Relaxed structures from a DFT study of Ta at the coincidence interface of Cu(111) with Ru(0001)

They can include metastable forms and reference structures, such as a clean host or a free molecule. Learned potentials proposed many of the starting structures, and made any amorphous part.

A periodic cell (Cu90Ru48Ta), relaxed in r2SCAN with the first 25 atoms held:
139
Lattice="8.8487 2.1895 0 -6.3205 6.5684 0 0 0 23.3596" pbc="T T T"
Ru 1.865 1.82 19.224
Ru -0.64 2.51 19.224
Ru 6.286 2.876 19.211
Ru 3.736 3.631 19.201
Ru 1.248 4.398 19.211
Ru -1.245 5.075 19.206
Ru 5.706 5.415 19.201
Ru -3.764 5.81 19.211
Ru 3.176 6.228 19.201
Ru -6.305 6.564 19.224
Ru 0.625 6.946 19.206
Ru -1.931 7.631 19.206
Cu 0.414 1.442 21.442
Cu 3.009 1.428 21.478
Cu 5.542 1.465 21.459
Cu 1.751 3.516 21.503
Cu -0.872 3.696 21.478
Cu 6.797 3.752 21.503
Cu 0.398 5.747 21.459
Cu -4.779 5.815 21.503
Cu -2.171 5.871 21.459
Cu 1.633 7.959 21.478
Cu 4.341 3.645 21.597
Cu -3.459 3.742 21.597
Cu 2.886 5.696 21.597
Cu 1.683 0.738 0.172
Cu -2.119 2.925 0.216
Cu 0.394 2.897 0.172
Cu 2.964 2.901 0.216
Cu 5.524 2.895 0.229
Cu 8.017 2.89 0.172
Cu -3.394 5.145 0.229
Cu -0.877 5.103 0.186
Cu 1.644 5.055 0.229
Cu -2.092 7.304 0.187
Cu 0.422 7.255 0.186
Cu 2.929 7.268 0.216
Cu 4.208 5.095 0.276
Cu -0.845 6.555 2.25
Cu -0.849 2.165 2.251
Cu 1.675 2.185 2.251
Cu 4.219 2.182 2.267
Cu 6.758 2.162 2.26
Cu -2.119 4.371 2.267
Cu 0.395 4.357 2.26
Cu 2.937 4.36 2.283
Cu 5.484 4.361 2.282
Cu 1.683 6.546 2.267
Cu -5.891 6.559 2.251
Cu -3.371 6.58 2.26
Cu 4.21 6.567 2.283
Cu 0.423 1.45 4.317
Cu 5.484 1.447 4.312
Cu 2.947 1.461 4.318
Cu -3.373 3.639 4.326
Cu -0.849 3.629 4.319
Cu 1.675 3.64 4.325
Cu 4.217 3.642 4.326
Cu 6.749 3.627 4.324
Cu -4.627 5.839 4.324
Cu -2.106 5.831 4.313
Cu 0.42 5.826 4.314
Cu 2.953 5.826 4.327
Cu 1.7 8.015 4.318
Cu 1.691 0.732 6.387
Cu -2.113 2.897 6.374
Cu 0.419 2.906 6.387
Cu 2.95 2.927 6.373
Cu 5.481 2.908 6.377
Cu 8.022 2.907 6.387
Cu -3.361 5.097 6.378
Cu -0.841 5.092 6.364
Cu 1.69 5.105 6.379
Cu 4.219 5.1 6.393
Cu -2.106 7.297 6.362
Cu 0.438 7.292 6.363
Cu 2.973 7.287 6.375
Cu 4.194 2.195 8.416
Cu 6.74 2.196 8.424
Cu -2.094 4.342 8.422
Cu 0.445 4.378 8.428
Cu -3.365 6.543 8.422
Cu -0.832 6.563 8.38
Cu 1.72 6.58 8.423
Cu -0.85 2.185 8.457
Cu 1.703 2.196 8.456
Cu 2.96 4.395 8.46
Cu 5.464 4.362 8.46
Cu -5.882 6.546 8.457
Cu 4.242 6.545 8.461
Cu 5.392 1.447 10.422
Cu -2.03 5.766 10.425
Cu 0.465 5.927 10.432
Cu 2.99 1.326 10.497
Cu 6.636 3.643 10.534
Cu -0.741 3.736 10.507
Cu 1.741 3.744 10.534
Cu -4.559 5.736 10.534
Cu 1.569 8.059 10.505
Cu -3.303 3.587 10.569
Cu 4.138 3.625 10.568
Cu 2.982 5.911 10.572
Ta 0.429 1.452 10.701
Ru 3.39 2.192 12.818
Ru 0.813 2.918 12.789
Ru 7.791 3.22 12.789
Ru -1.719 3.622 12.819
Ru 5.289 3.997 12.831
Ru 2.735 4.696 12.831
Ru 0.194 5.42 12.848
Ru -2.338 6.201 12.848
Ru 4.613 6.559 12.832
Ru -4.813 6.922 12.794
Ru 2.118 7.241 12.818
Ru -0.393 8.003 12.845
Ru 1.89 1.811 14.944
Ru -0.642 2.526 14.944
Ru -1.274 5.077 14.918
Ru 0.637 6.911 14.918
Ru -1.905 7.649 14.915
Ru 2.531 8.733 14.945
Ru 6.307 2.898 14.972
Ru 3.782 3.634 14.956
Ru 1.267 4.364 14.977
Ru 5.68 5.444 14.956
Ru -3.794 5.808 14.976
Ru 3.165 6.182 14.96
Ru 3.364 2.167 17.102
Ru 0.834 2.902 17.103
Ru 7.789 3.257 17.103
Ru -1.687 3.627 17.103
Ru 5.255 3.986 17.118
Ru 2.731 4.732 17.118
Ru 0.198 5.463 17.077
Ru -2.31 6.184 17.079
Ru 4.639 6.545 17.12
Ru -4.845 6.915 17.103
Ru 2.1 7.282 17.102
Ru -0.431 7.996 17.079

A periodic cell (Cu90Ru48Ta), relaxed in r2SCAN with the first 25 atoms held:
139
Lattice="8.8487 2.1895 0 -6.3205 6.5684 0 0 0 23.3596" pbc="T T T"
Ru 1.865 1.82 19.224
Ru -0.64 2.51 19.224
Ru 6.286 2.876 19.211
Ru 3.736 3.631 19.201
Ru 1.248 4.398 19.211
Ru -1.245 5.075 19.206
Ru 5.706 5.415 19.201
Ru -3.764 5.81 19.211
Ru 3.176 6.228 19.201
Ru -6.305 6.564 19.224
Ru 0.625 6.946 19.206
Ru -1.931 7.631 19.206
Cu 0.414 1.442 21.442
Cu 3.009 1.428 21.478
Cu 5.542 1.465 21.459
Cu 1.751 3.516 21.503
Cu -0.872 3.696 21.478
Cu 6.797 3.752 21.503
Cu 0.398 5.747 21.459
Cu -4.779 5.815 21.503
Cu -2.171 5.871 21.459
Cu 1.633 7.959 21.478
Cu 4.341 3.645 21.597
Cu -3.459 3.742 21.597
Cu 2.886 5.696 21.597
Cu 1.683 0.74 0.17
Cu -2.121 2.926 0.219
Cu 0.392 2.899 0.172
Cu 2.963 2.901 0.212
Cu 5.527 2.898 0.225
Cu 8.016 2.893 0.172
Cu -3.396 5.146 0.228
Cu -0.879 5.104 0.186
Cu 1.642 5.056 0.231
Cu -2.093 7.305 0.189
Cu 0.42 7.257 0.186
Cu 2.929 7.269 0.216
Cu 4.204 5.098 0.271
Cu 1.673 2.188 2.249
Cu -5.892 6.563 2.245
Cu -0.853 2.172 2.251
Cu 4.226 2.19 2.256
Cu 6.757 2.167 2.257
Cu -2.121 4.376 2.27
Cu 0.392 4.361 2.264
Cu 2.935 4.357 2.278
Cu 5.472 4.369 2.278
Cu 1.681 6.547 2.264
Cu -3.371 6.583 2.258
Cu -0.847 6.559 2.254
Cu 4.21 6.568 2.285
Cu 0.419 1.456 4.31
Cu 2.958 1.472 4.297
Cu 5.486 1.455 4.313
Cu -3.377 3.645 4.339
Cu -0.857 3.635 4.329
Cu 1.668 3.639 4.327
Cu 4.208 3.644 4.335
Cu 6.731 3.643 4.308
Cu -4.629 5.842 4.316
Cu -2.109 5.839 4.319
Cu 0.417 5.828 4.319
Cu 2.946 5.818 4.315
Cu 1.696 8.02 4.307
Cu 1.713 0.748 6.358
Cu -2.122 2.908 6.393
Cu 0.407 2.908 6.4
Cu 2.937 2.931 6.383
Cu 5.469 2.918 6.381
Cu 7.993 2.927 6.361
Cu -3.37 5.108 6.389
Cu -0.846 5.1 6.373
Cu 1.677 5.097 6.381
Cu 4.21 5.099 6.398
Cu -2.095 7.308 6.36
Cu 0.437 7.303 6.366
Cu 2.965 7.275 6.354
Cu 4.153 2.212 8.428
Cu -2.096 4.356 8.436
Cu 0.413 4.386 8.45
Cu 1.701 6.538 8.43
Cu -3.3 6.575 8.44
Cu -0.821 6.571 8.391
Cu -0.89 2.208 8.494
Cu 6.681 2.175 8.451
Cu 1.674 2.266 8.484
Cu 5.461 4.345 8.475
Cu 2.953 4.416 8.476
Cu 4.281 6.526 8.482
Ta -5.877 6.565 8.508
Cu 5.3 1.461 10.449
Cu -2.013 5.742 10.438
Cu 2.848 1.362 10.516
Cu -0.711 3.675 10.54
Cu 0.464 5.976 10.451
Cu 0.397 1.484 10.633
Cu -3.304 3.599 10.58
Cu 4.129 3.644 10.571
Cu 1.718 3.728 10.566
Cu 6.669 3.674 10.562
Cu -4.548 5.763 10.602
Cu 2.958 5.943 10.579
Cu 1.548 8.146 10.591
Ru 1.47 0.369 12.823
Ru 3.401 2.188 12.822
Ru 0.828 2.886 12.831
Ru 7.818 3.245 12.825
Ru -1.718 3.627 12.83
Ru 5.291 3.999 12.827
Ru 2.742 4.694 12.827
Ru 0.188 5.405 12.838
Ru -2.342 6.213 12.841
Ru 4.611 6.549 12.847
Ru 2.117 7.237 12.843
Ru -0.374 7.998 12.838
Ru 1.898 1.81 14.941
Ru -0.639 2.53 14.944
Ru 6.316 2.897 14.94
Ru 1.265 4.354 14.946
Ru -1.277 5.085 14.923
Ru -3.798 5.815 14.942
Ru 0.636 6.903 14.924
Ru -1.897 7.649 14.924
Ru 2.528 8.73 14.948
Ru 3.791 3.633 14.964
Ru 5.676 5.447 14.958
Ru 3.164 6.173 14.975
Ru 3.365 2.166 17.101
Ru 0.836 2.902 17.099
Ru 7.788 3.258 17.099
Ru -1.687 3.627 17.1
Ru 5.259 3.984 17.119
Ru 2.728 4.729 17.119
Ru 0.2 5.458 17.078
Ru -2.314 6.185 17.08
Ru 4.641 6.549 17.119
Ru -4.843 6.914 17.101
Ru 2.1 7.279 17.102
Ru -0.428 7.999 17.079

A periodic cell (Cu90Ru48Ta), relaxed in r2SCAN with the first 25 atoms held:
139
Lattice="8.8487 2.1895 0 -6.3205 6.5684 0 0 0 23.3596" pbc="T T T"
Ru 1.865 1.82 19.224
Ru -0.64 2.51 19.224
Ru 6.286 2.876 19.211
Ru 3.736 3.631 19.201
Ru 1.248 4.398 19.211
Ru -1.245 5.075 19.206
Ru 5.706 5.415 19.201
Ru -3.764 5.81 19.211
Ru 3.176 6.228 19.201
Ru -6.305 6.564 19.224
Ru 0.625 6.946 19.206
Ru -1.931 7.631 19.206
Cu 0.414 1.442 21.442
Cu 3.009 1.428 21.478
Cu 5.542 1.465 21.459
Cu 1.751 3.516 21.503
Cu -0.872 3.696 21.478
Cu 6.797 3.752 21.503
Cu 0.398 5.747 21.459
Cu -4.779 5.815 21.503
Cu -2.171 5.871 21.459
Cu 1.633 7.959 21.478
Cu 4.341 3.645 21.597
Cu -3.459 3.742 21.597
Cu 2.886 5.696 21.597
Cu 1.689 0.738 0.166
Cu -2.119 2.922 0.218
Cu 0.393 2.898 0.167
Cu 2.967 2.902 0.219
Cu 5.527 2.894 0.228
Cu 8.021 2.885 0.166
Cu -3.392 5.143 0.229
Cu -0.876 5.1 0.185
Cu 1.646 5.052 0.229
Cu -2.09 7.303 0.185
Cu 0.425 7.254 0.185
Cu 2.935 7.265 0.219
Cu 4.21 5.093 0.276
Cu -0.845 2.153 2.242
Cu 1.672 2.188 2.242
Cu -5.876 6.559 2.242
Cu -0.839 6.553 2.242
Cu 4.224 2.183 2.263
Cu 6.766 2.158 2.256
Cu -2.116 4.365 2.264
Cu 0.399 4.353 2.258
Cu 2.944 4.362 2.291
Cu 5.485 4.357 2.29
Cu 1.693 6.541 2.264
Cu -3.364 6.579 2.257
Cu 4.219 6.561 2.291
Cu 0.431 1.444 4.321
Cu 5.489 1.445 4.296
Cu 2.939 1.47 4.295
Cu -3.36 3.626 4.343
Cu -0.846 3.602 4.297
Cu 1.677 3.642 4.332
Cu 4.215 3.635 4.343
Cu 6.752 3.614 4.33
Cu -4.609 5.834 4.33
Cu -2.099 5.822 4.298
Cu 0.431 5.82 4.298
Cu 2.964 5.828 4.343
Cu 1.728 8.017 4.294
Cu -0.827 5.052 6.32
Cu -2.127 7.301 6.318
Cu 0.472 7.305 6.318
Cu 1.697 0.729 6.39
Cu -2.099 2.866 6.394
Cu 0.424 2.893 6.391
Cu 2.934 2.928 6.393
Cu 5.478 2.888 6.39
Cu 8.036 2.9 6.389
Cu -3.336 5.088 6.391
Cu 1.692 5.113 6.393
Cu 4.227 5.092 6.408
Cu 3 7.296 6.393
Cu 4.143 2.208 8.443
Cu 6.754 2.244 8.444
Cu -2.074 4.271 8.448
Cu 0.5 4.334 8.45
Cu -3.407 6.512 8.443
Ta -0.823 6.554 8.416
Cu 1.777 6.612 8.447
Cu -0.808 2.172 8.488
Cu 1.691 2.159 8.487
Cu 5.461 4.338 8.478
Cu 2.959 4.404 8.479
Cu 4.27 6.537 8.478
Cu -5.887 6.569 8.487
Cu 2.914 1.294 10.533
Cu 5.357 1.509 10.486
Cu -0.672 3.659 10.541
Cu -2.058 5.673 10.493
Cu 0.564 5.921 10.495
Cu 1.607 8.137 10.536
Cu 0.438 1.443 10.594
Cu -3.318 3.58 10.577
Cu 1.769 3.637 10.557
Cu 4.158 3.631 10.573
Cu 6.714 3.693 10.556
Cu -4.638 5.759 10.555
Cu 3 5.884 10.578
Ru 1.473 0.367 12.813
Ru 3.396 2.192 12.829
Ru 0.815 2.883 12.812
Ru 7.818 3.243 12.813
Ru -1.722 3.634 12.829
Ru 5.293 3.999 12.826
Ru 2.731 4.692 12.827
Ru 4.609 6.559 12.828
Ru 2.111 7.235 12.83
Ru 0.175 5.407 12.862
Ru -2.346 6.225 12.864
Ru -0.375 7.998 12.863
Ru 1.893 1.808 14.944
Ru -0.643 2.531 14.944
Ru 6.318 2.9 14.934
Ru 1.26 4.353 14.935
Ru -1.283 5.082 14.94
Ru -3.802 5.817 14.937
Ru 0.638 6.903 14.94
Ru -1.899 7.655 14.939
Ru 2.527 8.73 14.946
Ru 3.788 3.634 14.962
Ru 5.676 5.449 14.962
Ru 3.16 6.177 14.963
Ru 3.363 2.168 17.102
Ru 0.834 2.902 17.098
Ru 7.787 3.259 17.099
Ru -1.689 3.626 17.102
Ru 5.258 3.985 17.116
Ru 2.728 4.731 17.116
Ru 0.2 5.458 17.08
Ru -2.317 6.185 17.082
Ru 4.638 6.549 17.117
Ru -4.846 6.914 17.101
Ru 2.102 7.28 17.102
Ru -0.428 8.002 17.082

A slab (Cu90Ru48Ta), relaxed in r2SCAN with the first 25 atoms held:
139
Lattice="8.8487 2.1895 0 -6.3205 6.5684 0 0 0 34.05" pbc="T T F"
Ru 1.866 1.82 12.896
Ru -0.639 2.51 12.896
Ru 6.286 2.876 12.884
Ru 3.737 3.631 12.874
Ru 1.248 4.398 12.884
Ru -1.245 5.075 12.879
Ru 5.706 5.415 12.874
Ru -3.764 5.81 12.884
Ru 3.176 6.228 12.874
Ru -6.305 6.564 12.896
Ru 0.625 6.947 12.879
Ru -1.93 7.631 12.879
Cu 0.414 1.442 15.114
Cu 5.542 1.466 15.132
Cu 0.399 5.747 15.132
Cu -2.17 5.871 15.132
Cu 3.009 1.429 15.15
Cu 1.751 3.516 15.176
Cu -0.872 3.696 15.15
Cu 6.798 3.752 15.176
Cu -4.779 5.815 15.176
Cu 1.633 7.959 15.15
Cu 4.342 3.646 15.269
Cu -3.458 3.742 15.269
Cu 2.887 5.697 15.269
Ru 3.357 2.174 6.508
Ru 0.827 2.9 6.508
Ru 7.784 3.263 6.508
Ru -1.699 3.627 6.508
Ru 5.254 3.995 6.511
Ru 2.727 4.726 6.51
Ru 0.198 5.454 6.505
Ru -2.33 6.186 6.505
Ru 4.624 6.549 6.511
Ru -4.857 6.917 6.508
Ru 2.098 7.28 6.508
Ru -0.434 8.009 6.505
Ru 1.884 1.807 8.613
Ru -0.643 2.534 8.612
Ru 6.309 2.902 8.607
Ru 3.78 3.632 8.605
Ru 1.255 4.361 8.606
Ru -1.275 5.088 8.6
Ru 5.677 5.453 8.605
Ru -3.803 5.819 8.607
Ru 3.152 6.185 8.605
Ru 0.624 6.916 8.599
Ru -1.909 7.646 8.6
Ru 2.519 8.74 8.612
Ru 3.361 2.171 10.774
Ru 0.832 2.907 10.78
Ru 7.785 3.262 10.782
Ru -1.691 3.63 10.774
Ru 5.254 3.99 10.788
Ru 2.728 4.734 10.788
Ru 0.2 5.462 10.754
Ru -2.318 6.185 10.754
Ru 4.636 6.549 10.788
Ru -4.848 6.915 10.78
Ru 2.1 7.283 10.775
Ru -0.433 8.005 10.754
Cu 1.679 0.732 17.21
Cu 0.393 2.89 17.213
Cu 8.015 2.885 17.215
Cu -0.878 5.097 17.229
Cu -2.094 7.297 17.231
Cu 0.419 7.251 17.229
Cu -2.122 2.917 17.258
Cu 2.962 2.895 17.258
Cu 5.52 2.889 17.27
Cu 1.644 5.049 17.27
Cu -3.393 5.138 17.267
Cu 4.206 5.087 17.317
Cu 2.929 7.258 17.255
Cu -0.855 2.157 19.301
Cu 1.669 2.174 19.299
Cu 4.215 2.171 19.319
Cu 6.749 2.154 19.314
Cu 0.392 4.346 19.308
Cu 5.474 4.349 19.336
Cu -2.124 4.36 19.316
Cu 2.933 4.353 19.333
Cu -5.9 6.541 19.294
Cu -0.852 6.545 19.305
Cu 1.675 6.534 19.315
Cu -3.383 6.57 19.305
Cu 4.211 6.556 19.328
Cu 0.407 1.422 21.358
Cu 2.933 1.442 21.377
Cu 5.467 1.429 21.382
Cu -3.379 3.621 21.389
Cu -0.86 3.617 21.376
Cu 1.665 3.62 21.379
Cu 4.2 3.621 21.393
Cu 6.733 3.616 21.385
Cu -4.645 5.816 21.379
Cu -2.128 5.818 21.364
Cu 0.406 5.807 21.375
Cu 2.945 5.813 21.377
Cu 1.677 7.993 21.377
Cu 1.67 0.7 23.436
Cu 0.401 2.875 23.44
Cu 7.989 2.879 23.441
Cu -3.388 5.083 23.44
Cu -0.869 5.088 23.439
Cu 1.682 5.083 23.443
Cu 4.21 5.082 23.45
Cu -2.129 7.278 23.44
Cu 0.407 7.263 23.449
Cu 2.939 7.271 23.44
Cu -2.117 2.89 23.454
Cu 2.929 2.895 23.454
Cu 5.463 2.889 23.45
Cu -0.874 2.107 25.527
Cu 1.716 2.127 25.524
Cu 6.713 2.148 25.51
Cu 4.196 2.175 25.511
Cu -2.174 4.321 25.525
Cu 5.476 4.34 25.514
Cu 2.983 4.36 25.53
Cu -3.38 6.52 25.499
Cu 4.179 6.541 25.503
Cu -5.902 6.551 25.499
Cu -0.894 6.574 25.525
Cu 1.672 6.592 25.525
Ta 0.404 4.346 25.657
Cu -4.651 5.807 27.544
Cu 0.407 1.433 27.56
Cu 2.953 1.41 27.56
Cu 5.46 1.444 27.572
Cu -3.413 3.609 27.562
Cu 4.213 3.609 27.576
Cu 6.71 3.606 27.576
Cu -2.118 5.801 27.558
Cu 2.926 5.805 27.562
Cu 1.676 8.022 27.56
Cu -0.89 3.601 27.73
Cu 1.697 3.596 27.729
Cu 0.407 5.841 27.726

A slab (Cu91Ru48Ta), relaxed in r2SCAN with the first 25 atoms held:
140
Lattice="8.8487 2.1895 0 -6.3205 6.5684 0 0 0 34.05" pbc="T T F"
Ru 1.866 1.82 12.896
Ru -0.639 2.51 12.896
Ru 6.286 2.876 12.884
Ru 3.737 3.631 12.874
Ru 1.248 4.398 12.884
Ru -1.245 5.075 12.879
Ru 5.706 5.415 12.874
Ru -3.764 5.81 12.884
Ru 3.176 6.228 12.874
Ru -6.305 6.564 12.896
Ru 0.625 6.947 12.879
Ru -1.93 7.631 12.879
Cu 0.414 1.442 15.114
Cu 5.542 1.466 15.132
Cu 0.399 5.747 15.132
Cu -2.17 5.871 15.132
Cu 3.009 1.429 15.15
Cu 1.751 3.516 15.176
Cu -0.872 3.696 15.15
Cu 6.798 3.752 15.176
Cu -4.779 5.815 15.176
Cu 1.633 7.959 15.15
Cu 4.342 3.646 15.269
Cu -3.458 3.742 15.269
Cu 2.887 5.697 15.269
Ta 1.887 1.804 4.651
Ru 3.446 2.196 6.403
Ru 0.769 2.967 6.402
Ru -4.88 6.833 6.405
Ru 7.783 3.264 6.504
Ru -1.702 3.642 6.51
Ru 5.272 3.996 6.516
Ru 2.73 4.732 6.502
Ru 0.187 5.465 6.506
Ru -2.324 6.182 6.497
Ru 4.62 6.54 6.511
Ru 2.102 7.265 6.51
Ru -0.417 8.02 6.508
Ru 1.885 1.809 8.643
Ru -0.641 2.529 8.627
Ru 6.307 2.903 8.603
Ru 3.774 3.638 8.619
Ru 1.264 4.361 8.619
Ru -1.272 5.087 8.594
Ru 5.678 5.454 8.605
Ru -3.794 5.824 8.621
Ru 3.154 6.19 8.599
Ru 0.625 6.918 8.597
Ru -1.913 7.641 8.611
Ru 2.518 8.748 8.627
Ru 0.2 5.464 10.749
Ru -0.431 8.007 10.75
Ru 3.365 2.173 10.768
Ru 0.83 2.912 10.775
Ru 7.788 3.263 10.791
Ru -1.692 3.632 10.772
Ru 5.256 3.99 10.785
Ru 2.727 4.732 10.798
Ru -2.319 6.188 10.765
Ru 4.636 6.549 10.784
Ru -4.848 6.911 10.774
Ru 2.1 7.281 10.772
Cu 1.682 0.729 17.213
Cu 0.393 2.89 17.213
Cu 8.016 2.883 17.213
Cu -0.877 5.096 17.23
Cu 0.42 7.249 17.23
Cu -2.093 7.296 17.229
Cu -2.122 2.917 17.258
Cu 2.962 2.894 17.257
Cu 5.521 2.888 17.27
Cu 1.644 5.048 17.27
Cu -3.395 5.136 17.271
Cu 4.206 5.087 17.315
Cu 2.929 7.261 17.258
Cu -0.855 2.155 19.299
Cu 1.67 2.171 19.299
Cu 4.213 2.169 19.316
Cu 6.75 2.151 19.31
Cu 0.392 4.345 19.31
Cu 2.933 4.35 19.332
Cu 5.475 4.348 19.333
Cu -2.125 4.358 19.316
Cu -5.899 6.545 19.299
Cu -0.852 6.543 19.304
Cu 1.676 6.533 19.315
Cu -3.378 6.565 19.31
Cu 4.205 6.551 19.333
Cu 0.409 1.427 21.37
Cu 2.936 1.435 21.376
Cu 5.468 1.427 21.375
Cu -3.383 3.617 21.387
Cu -0.86 3.613 21.375
Cu 1.666 3.617 21.379
Cu 4.201 3.617 21.387
Cu 6.733 3.612 21.379
Cu -4.645 5.813 21.38
Cu -2.12 5.81 21.375
Cu 0.406 5.805 21.375
Cu 2.937 5.807 21.387
Cu 1.679 7.994 21.375
Cu 1.67 0.699 23.441
Cu -2.123 2.884 23.444
Cu 0.404 2.885 23.44
Cu 2.932 2.887 23.444
Cu 5.463 2.885 23.443
Cu 7.992 2.885 23.44
Cu -3.386 5.077 23.444
Cu -0.86 5.075 23.439
Cu 1.668 5.076 23.443
Cu 4.198 5.076 23.448
Cu -2.123 7.267 23.439
Cu 0.407 7.265 23.439
Cu 2.935 7.266 23.444
Cu -0.861 2.148 25.5
Cu 1.666 2.149 25.5
Cu 4.195 2.149 25.499
Cu 6.724 2.148 25.498
Cu -2.125 4.338 25.5
Cu 0.402 4.338 25.499
Cu 2.93 4.339 25.502
Cu 5.459 4.337 25.502
Cu -5.917 6.528 25.5
Cu -3.389 6.529 25.499
Cu -0.861 6.528 25.496
Cu 1.667 6.528 25.499
Cu 4.196 6.528 25.502
Cu 0.403 1.416 27.542
Cu 2.931 1.416 27.541
Cu 5.459 1.416 27.54
Cu -3.389 3.605 27.543
Cu -0.861 3.605 27.542
Cu 1.666 3.606 27.542
Cu 4.195 3.605 27.543
Cu 6.724 3.605 27.543
Cu -4.653 5.795 27.542
Cu -2.125 5.795 27.54
Cu 0.403 5.795 27.54
Cu 2.931 5.795 27.543
Cu 1.667 7.984 27.541

A slab (Cu91Ru48Ta), relaxed in r2SCAN with the first 25 atoms held:
140
Lattice="8.8487 2.1895 0 -6.3205 6.5684 0 0 0 34.05" pbc="T T F"
Ru 1.866 1.82 12.896
Ru -0.639 2.51 12.896
Ru 6.286 2.876 12.884
Ru 3.737 3.631 12.874
Ru 1.248 4.398 12.884
Ru -1.245 5.075 12.879
Ru 5.706 5.415 12.874
Ru -3.764 5.81 12.884
Ru 3.176 6.228 12.874
Ru -6.305 6.564 12.896
Ru 0.625 6.947 12.879
Ru -1.93 7.631 12.879
Cu 0.414 1.442 15.114
Cu 5.542 1.466 15.132
Cu 0.399 5.747 15.132
Cu -2.17 5.871 15.132
Cu 3.009 1.429 15.15
Cu 1.751 3.516 15.176
Cu -0.872 3.696 15.15
Cu 6.798 3.752 15.176
Cu -4.779 5.815 15.176
Cu 1.633 7.959 15.15
Cu 4.342 3.646 15.269
Cu -3.458 3.742 15.269
Cu 2.887 5.697 15.269
Ta 0.41 1.44 4.629
Ru 0.849 2.972 6.396
Ru 7.716 3.244 6.402
Ru -4.802 6.866 6.396
Ru 3.365 2.175 6.484
Ru -1.702 3.634 6.482
Ru 5.248 3.992 6.512
Ru 2.731 4.736 6.512
Ru 0.205 5.464 6.505
Ru -2.322 6.177 6.508
Ru 4.633 6.544 6.509
Ru 2.098 7.272 6.482
Ru -0.441 8.009 6.508
Ru 1.884 1.808 8.633
Ru -0.64 2.534 8.632
Ru 3.773 3.632 8.585
Ru -1.267 5.082 8.58
Ru 5.684 5.446 8.584
Ru 3.156 6.194 8.584
Ru 0.627 6.926 8.579
Ru -1.916 7.644 8.58
Ru 2.522 8.742 8.633
Ru 6.296 2.9 8.666
Ru 1.261 4.375 8.663
Ru -3.792 5.808 8.664
Ru 3.362 2.172 10.773
Ru 0.833 2.906 10.777
Ru 7.787 3.263 10.777
Ru -1.691 3.631 10.773
Ru 5.25 3.994 10.79
Ru 2.735 4.736 10.789
Ru 0.197 5.468 10.755
Ru -2.311 6.186 10.755
Ru 4.635 6.543 10.789
Ru -4.848 6.917 10.777
Ru 2.1 7.282 10.773
Ru -0.434 7.998 10.755
Cu 1.682 0.728 17.213
Cu 0.393 2.889 17.213
Cu 8.016 2.882 17.213
Cu -0.877 5.095 17.23
Cu 0.42 7.248 17.23
Cu -2.093 7.295 17.23
Cu -2.122 2.916 17.258
Cu 2.962 2.893 17.258
Cu 5.521 2.887 17.27
Cu 1.644 5.047 17.27
Cu -3.395 5.135 17.271
Cu 4.206 5.086 17.315
Cu 2.929 7.259 17.258
Cu 6.75 2.149 19.31
Cu -0.855 2.153 19.299
Cu 1.67 2.169 19.299
Cu 4.213 2.167 19.316
Cu 0.392 4.343 19.31
Cu 2.933 4.348 19.332
Cu 5.475 4.346 19.333
Cu -2.125 4.356 19.316
Cu -5.899 6.543 19.299
Cu -0.852 6.541 19.305
Cu 1.676 6.531 19.315
Cu 4.205 6.549 19.333
Cu -3.378 6.563 19.311
Cu 0.409 1.425 21.37
Cu 2.936 1.432 21.376
Cu 5.468 1.425 21.375
Cu -3.383 3.615 21.387
Cu -0.861 3.61 21.375
Cu 1.666 3.614 21.379
Cu 4.201 3.615 21.387
Cu 6.733 3.61 21.379
Cu -4.645 5.81 21.38
Cu -2.12 5.808 21.376
Cu 0.406 5.802 21.375
Cu 2.937 5.805 21.387
Cu 1.679 7.992 21.375
Cu 1.67 0.696 23.441
Cu -2.122 2.882 23.445
Cu 0.404 2.882 23.441
Cu 2.932 2.885 23.444
Cu 5.463 2.882 23.444
Cu 7.992 2.882 23.441
Cu -3.386 5.074 23.444
Cu -0.86 5.072 23.439
Cu 1.668 5.073 23.443
Cu 4.198 5.073 23.448
Cu -2.123 7.264 23.439
Cu 0.407 7.262 23.439
Cu 2.935 7.263 23.445
Cu -0.861 2.145 25.5
Cu 1.666 2.146 25.5
Cu 4.195 2.146 25.499
Cu 6.724 2.145 25.499
Cu -2.125 4.335 25.5
Cu 0.402 4.335 25.499
Cu 2.93 4.335 25.502
Cu 5.459 4.334 25.502
Cu -5.917 6.525 25.5
Cu -3.389 6.526 25.499
Cu -0.861 6.525 25.497
Cu 1.667 6.525 25.5
Cu 4.196 6.525 25.502
Cu 0.403 1.413 27.542
Cu 2.931 1.413 27.541
Cu 5.459 1.413 27.54
Cu -3.389 3.602 27.544
Cu -0.862 3.602 27.542
Cu 1.666 3.603 27.542
Cu 4.195 3.602 27.543
Cu 6.723 3.602 27.543
Cu -4.653 5.792 27.542
Cu -2.125 5.792 27.541
Cu 0.403 5.792 27.54
Cu 2.931 5.792 27.543
Cu 1.667 7.981 27.542
